Relaxed surfaces of CuGeAsSe (R3m)

Miller indices refer to the conventional cell with roughly a = 4.0 Å, c = 19.5 Å. A slab's termination, or an adsorbate's site, needn't be the most stable one. Unless it was free, the lattice is the bulk crystal's, which may come from another functional.

A (0001) slab with H added as an adsorbate (6 As, 6 Cu, 6 Ge, 1 H and 6 Se atoms), relaxed in RPBE with the first 15 atoms held:
25
Lattice="0 7.0187 0 -6.0784 3.5093 0 0 0 24.8583" pbc="T T F"
As -2.026 1.17 5.8
As -4.052 4.679 5.8
As 0 4.679 5.8
Ge 0 0 6.86
Ge -2.026 3.509 6.86
Ge -4.052 7.019 6.86
Se 0 0 9.31
Se -2.026 3.509 9.31
Se -4.052 7.019 9.31
Cu -4.052 2.34 9.965
Cu 0 2.34 9.965
Cu -2.026 5.849 9.965
As -4.052 2.34 12.393
As 0 2.34 12.393
As -2.026 5.849 12.393
Ge -2.026 1.17 13.368
Ge 0 4.679 13.368
Ge -4.052 4.679 13.733
Se -2.026 1.17 15.87
Se 0 4.679 15.87
Cu -6.015 3.546 16.247
Cu -2.089 3.546 16.247
Cu -4.052 6.946 16.247
Se -4.052 4.679 17.074
H -4.052 4.679 18.579

A (0001) slab (2 As, 2 Cu, 2 Ge and 2 Se atoms), relaxed in r2SCAN+rVV10 with the first 4 atoms held:
8
Lattice="3.9302 0 0 -1.9651 3.4036 0 0 0 24.6227" pbc="T T F"
Ge 1.965 1.135 10.098
As 0 2.269 11.137
Cu 0 2.269 13.486
Se 0 0 14.15
Cu 0 0 7.615
Se 1.965 1.135 7.663
Ge 0 0 16.535
As 1.965 1.135 17.586

A (01-12) slab (5 As, 5 Cu, 5 Ge and 5 Se atoms), relaxed in r2SCAN+rVV10 with the first 4 atoms held:
20
Lattice="3.9302 0 0 0 6.8055 0 0 0 27.8237" pbc="T T F"
Se 0 4.391 13.488
As 1.965 1.172 13.553
Cu 1.965 3.387 14.336
Ge 0 6.62 14.276
Se 0 6.768 7.046
As 1.965 3.432 7.075
Ge 0 2.201 7.878
Cu 1.965 5.7 7.854
Se 1.965 5.496 10.241
As 0 2.271 10.372
Ge 1.965 0.942 11.073
Cu 0 4.518 11.124
As 0 0.041 16.735
Se 1.965 3.253 16.688
Ge 1.965 5.504 17.479
Cu 0 2.269 17.625
As 1.965 5.714 19.886
Se 0 2.405 19.993
Cu 1.965 1.2 20.091
Ge 0 4.653 21.06

A (12-32) slab (9 As, 9 Cu, 9 Ge and 9 Se atoms), relaxed in r2SCAN+rVV10 with the first 12 atoms held:
36
Lattice="7.8588 0 0 -1.9623 8.5648 0 0 0 24.678" pbc="T T F"
Se 2.091 3.069 10.895
As 5.861 3.179 10.921
Ge 0.161 4.398 11.209
Cu 3.943 4.499 11.232
As 3.896 0.023 12.196
Se -1.837 8.479 12.17
Ge 6.054 1.242 12.484
Cu 1.978 1.344 12.508
Se 4.056 5.323 13.446
As -0.032 5.432 13.471
Ge 2.126 6.652 13.759
Cu 5.909 6.753 13.783
Se 2.274 4.044 6.77
As 6.044 3.838 7.012
Ge 0.32 4.452 7.939
Cu 4.152 4.861 7.884
As 3.817 0.885 8.217
Se 0.084 0.839 8.291
Cu 1.889 2.427 8.57
Ge 5.917 2.069 8.659
As 0.041 6.277 9.612
Se 4.055 6.315 9.689
Ge 2.074 7.693 9.887
Cu 5.969 7.71 9.9
Se 2.1 2.235 14.693
As 5.816 2.224 14.767
Ge 0.062 3.496 15.048
Cu 3.909 3.744 15.279
Cu 2.081 0.184 15.793
As 2.141 7.647 15.995
Se 5.96 7.646 15.991
Ge 6.08 0.544 16.685
Ge 2.238 5.338 16.823
Cu 6.153 5.519 16.949
As 0.168 4.199 17.346
Se 4.2 4.371 17.59

A (11-29) slab (8 As, 8 Cu, 8 Ge and 8 Se atoms), relaxed in r2SCAN+rVV10 with the first 12 atoms held:
32
Lattice="6.8073 0 0 -1.1345 8.7132 0 0 0 25.5736" pbc="T T F"
As 5.673 1.654 11.269
Cu 2.269 4.713 11.411
Se 0 5.202 11.86
Ge 3.404 8.273 12.013
As 2.269 0.324 12.716
Cu 5.673 3.384 12.858
Se 3.404 3.873 13.307
Ge 0 6.943 13.46
As 4.538 7.708 14.163
Cu 2.269 2.054 14.305
Se 0 2.543 14.754
Ge 3.404 5.613 14.907
Se 4.381 0.824 7.26
Ge 0.701 2.608 7.654
Cu 6.51 0.354 7.862
As 5.808 4.195 8.399
Cu 2.537 7.954 8.783
Se 0.144 7.891 9.022
Ge 4.478 2.362 9.149
As 2.167 3.042 9.731
Cu 5.765 5.988 9.896
Se 3.462 6.534 10.391
Ge 1.15 0.99 10.614
As 1.043 6.293 15.656
Cu 6.079 0.585 15.863
Se 3.627 0.9 16.133
Ge -0.14 4.203 16.419
Cu 0.606 8.33 16.714
Ge 2.896 2.983 16.759
As 4.359 4.926 17.062
Se 0.194 0.73 18.048
As 1.001 2.986 18.312

A (1 2 -3 11) slab (10 As, 10 Cu, 10 Ge and 10 Se atoms), relaxed in r2SCAN+rVV10 with the first 16 atoms held:
40
Lattice="8.7867 0 0 -4.392 9.4239 0 0 0 24.1497" pbc="T T F"
Cu 7.018 1.644 10.179
Se -0.112 3.33 10.227
Ge -3.657 8.262 10.591
As 2.666 0.396 10.861
Cu -0.89 5.332 11.216
Se 0.767 7.018 11.264
Ge 1.614 2.525 11.627
As 3.545 4.084 11.897
Se 6.038 1.282 12.3
Cu -0.011 9.02 12.252
Ge 2.493 6.213 12.664
As 4.423 7.771 12.934
Cu 5.26 3.284 13.289
Se -1.87 4.97 13.337
Ge 7.764 0.477 13.7
As 0.908 2.035 13.97
Se 1.984 1.658 6.928
Ge -2.504 7.498 7.556
Cu 0.547 0.134 7.782
As -0.213 8.129 8.015
Se 2.66 5.279 8.099
Cu 1.352 3.352 8.394
Ge 3.618 0.978 8.589
As 5.445 2.554 8.629
Cu 1.635 7.166 9.069
Se 3.287 8.976 9.242
Ge 4.353 4.503 9.567
As -2.599 6.184 9.753
Se -0.938 8.4 14.364
Cu -2.81 6.833 14.485
Cu 2.888 1.142 14.709
Ge -0.041 4.263 14.741
As 1.844 5.922 15.01
Se 4.053 2.915 15.576
Cu 3.991 5.285 15.69
Ge 6.247 2.322 15.912
As 7.087 0.074 16.012
Ge 0.659 7.888 16.153
Se 5.936 6.006 16.749
As -1.301 4.157 16.914

A (21-34) slab (9 As, 9 Cu, 9 Ge and 9 Se atoms), relaxed in r2SCAN+rVV10 with the first 16 atoms held:
36
Lattice="6.8055 0 0 2.2697 10.1475 0 0 0 25.8855" pbc="T T F"
Cu 1.121 3.555 10.752
Ge 5.488 8.667 10.798
As 5.711 4.05 11.359
Se 3.26 9.165 11.409
Ge 4.354 2.071 12.041
Cu 2.256 7.106 11.995
As 6.846 7.602 12.601
Se 2.125 2.569 12.652
Cu 1.121 0.51 13.237
Ge 5.488 5.622 13.284
As 5.711 1.006 13.844
Se 3.26 6.121 13.895
Cu 2.256 4.062 14.48
Ge 6.623 9.174 14.527
As 6.846 4.557 15.087
Se 4.395 9.672 15.137
Se 2.028 8.757 7.347
Ge 4.253 9.082 7.985
Ge 3.096 1.322 8.108
Cu 7.916 7.169 8.776
Se 0.933 2.054 8.943
As 5.545 7.14 8.903
Ge 4.377 4.886 9.315
Cu 9.03 10.032 9.412
As 4.511 0.492 10.128
Se 2.168 5.601 10.164
Ge 5.623 2.607 15.827
Cu 3.318 7.547 15.854
Se 3.308 3.062 16.402
As 7.907 8.201 16.421
Cu 1.803 1.272 16.595
Ge 6.705 6.129 16.941
Cu 3.133 5.086 17.524
Se 4.563 6.845 17.784
As 6.96 2.32 17.883
As 1.01 4.515 18.455

A (11-26) slab (7 As, 7 Cu, 7 Ge and 7 Se atoms), relaxed in r2SCAN+rVV10 with the first 12 atoms held:
28
Lattice="6.8073 0 0 2.2691 7.5241 0 0 0 24.7368" pbc="T T F"
Ge 6.807 5.987 10.421
Cu 5.673 2.379 10.516
Se 3.404 2.945 10.862
As 4.538 6.873 10.964
Ge 3.404 4.961 12.097
Cu 2.269 1.353 12.191
Se 6.807 1.919 12.538
As 7.942 5.847 12.64
Ge 6.807 3.934 13.773
Cu 5.673 0.326 13.867
Se 3.404 0.892 14.214
As 4.538 4.82 14.315
Se 3.236 5.187 7.292
Ge 6.376 7.067 7.285
As 2.44 1.242 7.699
Cu 5.408 4.861 7.838
Cu 2.522 3.386 8.681
Ge 3.343 7.096 8.766
As 5.574 0.361 9.216
Se 6.969 3.915 9.206
Ge 3.476 2.964 15.476
Cu 4.579 6.758 15.674
As 1.198 3.807 15.897
Se 9.03 7.522 16
Cu 7.35 5.979 16.595
Ge 6.89 2.079 17.311
As 4.667 3.222 17.658
Se 5.323 5.607 17.668

A (01-15) slab (6 As, 6 Cu, 6 Ge and 6 Se atoms), relaxed in r2SCAN+rVV10 with the first 8 atoms held:
24
Lattice="3.9302 0 0 1.9651 8.5642 0 0 0 28.4552" pbc="T T F"
Se 3.93 0.784 12.17
Cu 3.93 8.099 12.58
As 1.965 4.085 13.574
Ge 3.93 2.555 13.736
Se 3.93 7.094 14.72
Cu 1.965 5.845 15.13
As 3.93 1.83 16.124
Ge 1.965 0.3 16.285
Se 3.93 5.414 7.056
Cu 1.965 4.512 7.896
As 3.93 0.041 8.273
Ge 3.93 7.202 8.652
Se 1.965 3.005 9.662
Cu 3.93 1.674 9.966
As 3.93 6.336 11.008
Ge 1.965 4.837 11.203
Se 1.965 4.848 17.287
Cu 3.93 3.577 17.769
As 3.93 8.12 18.617
Ge 1.965 6.609 18.9
Cu 1.965 1.586 19.708
Se 3.93 2.768 20.003
As 1.965 6.123 21.259
Ge 3.93 4.606 21.661
